Relaxed surfaces of ZnGeHgS4 (I-4)

Miller indices refer to the conventional cell with roughly a = 5.3 Å, c = 11.1 Å. A slab's termination, or an adsorbate's site, needn't be the most stable one. Unless it was free, the lattice is the bulk crystal's, which may come from another functional.

A (001) slab (6 Ge, 6 Hg, 24 S and 6 Zn atoms), relaxed in r2SCAN with the first 24 atoms held:
42
Lattice="5.2524 0 0 0 10.5048 0 0 0 31.2832" pbc="T T F"
S 1.394 1.122 11.267
S 3.859 4.131 11.267
S 1.394 6.374 11.267
S 3.859 9.383 11.267
Hg 0 2.626 12.784
Hg 0 7.879 12.784
S 3.748 1.233 14.302
S 1.504 4.02 14.302
S 3.748 6.485 14.302
S 1.504 9.272 14.302
Zn 0 0 15.642
Ge 2.626 2.626 15.642
Zn 0 5.252 15.642
Ge 2.626 7.879 15.642
S 1.233 1.504 16.982
S 4.02 3.748 16.982
S 1.233 6.757 16.982
S 4.02 9 16.982
Hg 2.626 0 18.499
Hg 2.626 5.252 18.499
S 4.131 1.394 20.016
S 1.122 3.859 20.016
S 4.131 6.646 20.016
S 1.122 9.111 20.016
Hg 2.627 0 8.087
S 4.319 1.539 8.548
S 1.196 3.972 8.516
S 4.056 6.533 8.516
S 0.935 8.967 8.549
Ge 0 5.252 9.833
Zn 2.531 2.831 9.931
Zn 2.719 7.675 9.93
Ge 0 0 9.984
Zn 2.627 7.879 21.296
Ge 0.075 0.133 21.361
Ge 5.178 5.119 21.361
Zn 2.626 2.626 21.458
S 1.536 6.202 22.727
S 3.716 9.555 22.727
S 1.294 1.226 22.758
S 3.958 4.027 22.758
Hg 0 7.879 23.205

A (100) slab (4 Ge, 4 Hg, 16 S and 4 Zn atoms), relaxed in r2SCAN:
28
Lattice="5.2524 0 0 0 11.4288 0 0 0 25.0274" pbc="T T F"
S 3.635 6.878 6.835
S 1.536 10.318 7.061
Hg 0.035 8.434 7.36
Zn 3.019 6.207 8.843
Ge 2.242 10.985 8.958
S 1.188 1.298 9.745
S 4.242 4.417 9.764
S 3.927 10.037 9.818
S 1.264 7.143 9.942
Hg 2.771 2.896 11.146
Ge 0.153 5.73 11.181
Zn 5.121 11.405 11.305
S 3.919 7.036 12.273
S 1.433 10.058 12.44
S 1.194 4.344 12.587
S 3.96 1.321 12.754
Zn 2.758 5.69 13.723
Ge 2.473 0.016 13.846
Hg 5.108 8.61 13.881
S 1.362 1.429 15.085
S 3.951 4.323 15.21
S 1.438 7.012 15.282
S 3.637 10.132 15.263
Ge 0.384 5.271 16.069
Zn 4.86 0.493 16.184
Hg 2.591 2.72 17.667
S 1.091 4.603 17.966
S 4.244 1.164 18.192

A (001) slab (6 Ge, 6 Hg, 24 S and 6 Zn atoms), relaxed in r2SCAN with the first 20 atoms held:
42
Lattice="5.2524 0 0 0 10.5048 0 0 0 29.766" pbc="T T F"
S 4.131 1.394 11.267
S 1.122 3.859 11.267
S 4.131 6.646 11.267
S 1.122 9.111 11.267
Hg 2.626 0 12.784
Hg 2.626 5.252 12.784
S 1.233 1.504 14.302
S 4.02 3.748 14.302
S 1.233 6.757 14.302
S 4.02 9 14.302
Zn 0 0 15.642
Ge 2.626 2.626 15.642
Zn 0 5.252 15.642
Ge 2.626 7.879 15.642
S 3.748 1.233 16.982
S 1.504 4.02 16.982
S 3.748 6.485 16.982
S 1.504 9.272 16.982
Hg 0 2.626 18.499
Hg 0 7.879 18.499
Hg 5.211 2.453 5.379
Hg 0 7.879 8.069
S 1.296 1.225 8.527
S 3.957 4.028 8.525
S 1.534 6.202 8.553
S 3.719 9.556 8.553
Zn 2.627 2.627 9.827
Ge 0.073 0.132 9.922
Ge 5.179 5.121 9.922
Zn 2.626 7.879 9.985
S 1.542 6.305 19.775
S 3.711 9.452 19.775
S 1.273 1.144 20.196
S 3.98 4.11 20.197
Zn 2.625 7.88 21.062
Ge 4.953 0.018 21.301
Ge 0.299 5.235 21.303
Zn 2.624 2.627 21.654
S 4.526 7.118 22.46
S 0.724 8.637 22.46
S 3.797 1.002 22.829
S 1.456 4.251 22.83

A (103) slab (4 Ge, 4 Hg, 16 S and 4 Zn atoms), relaxed in r2SCAN with the first 12 atoms held:
28
Lattice="5.2524 0 0 -2.6262 9.7328 0 0 0 25.4014" pbc="T T F"
Ge 0 3.355 10.42
S 1.394 5.05 10.846
Hg 0 7.159 11.191
S 1.504 9.177 11.601
Zn 2.626 1.229 11.962
S 3.859 3.234 12.164
S -1.504 6.921 13.238
Ge 2.626 8.836 13.504
S 1.394 0.798 13.93
Hg 0 2.907 14.275
S 1.504 4.926 14.685
Zn 0 6.71 15.046
S 1.038 9.41 6.945
S 1.342 5.827 6.959
Ge 0.305 7.529 7.666
Hg 2.842 1.419 8.43
S 4.152 3.636 8.464
Zn 2.635 5.377 8.878
S -1.399 7.51 9.003
S 1.078 1.395 10.147
S 1.34 8.641 15.259
S 3.698 2.629 16.257
Ge 2.567 4.544 16.647
S -1.209 6.251 16.992
Hg -2.129 8.396 17.673
Zn 0.172 2.385 17.871
S 1.396 4.236 18.421
S 0.306 0.517 19.03

A (112) slab (4 Ge, 4 Hg, 16 S and 4 Zn atoms), relaxed in r2SCAN with the first 10 atoms held:
28
Lattice="6.8153 0 0 0 7.428 0 0 0 26.5952" pbc="T T F"
Zn 2.767 0 12.406
Hg 6.175 1.857 12.406
Ge 2.767 3.714 12.406
S 3.996 5.493 12.975
S 0.675 3.906 13.167
S 3.786 1.935 13.297
S 0.589 7.236 13.298
Ge 0.743 0 15.52
Zn 0.743 3.714 15.52
Hg 4.151 5.571 15.52
S 4.438 7.401 6.923
Ge 4.683 0.021 8.95
Zn 4.78 3.58 9.699
Hg 1.272 5.831 9.742
S 6.029 1.716 9.792
S 5.71 5.619 9.992
S 2.71 0.3 10.109
S 2.54 3.58 10.185
S 1.941 1.774 16.169
S 5.461 0.204 16.264
S 5.365 3.53 16.396
S 1.746 5.658 16.443
Zn 6.008 7.277 18.46
Ge 5.374 3.769 18.635
Hg 1.78 2.523 18.689
S 6.339 1.878 19.544
S 3.395 4.049 19.521
S 6.532 5.411 19.541
